Relaxed crystal structures

CuAlGeTe4 (I-4), relaxed in r2SCANh:
{"group": "I-4", "cell": {"a": 5.963, "c": 11.669}, "sites": [["Cu", "2a", 0, 0, 0], ["Al", "2c", 0, 0.5, 0.25], ["Ge", "2b", 0, 0, 0.5], ["Te", "8g", 0.2343, 0.2648, 0.869]]}
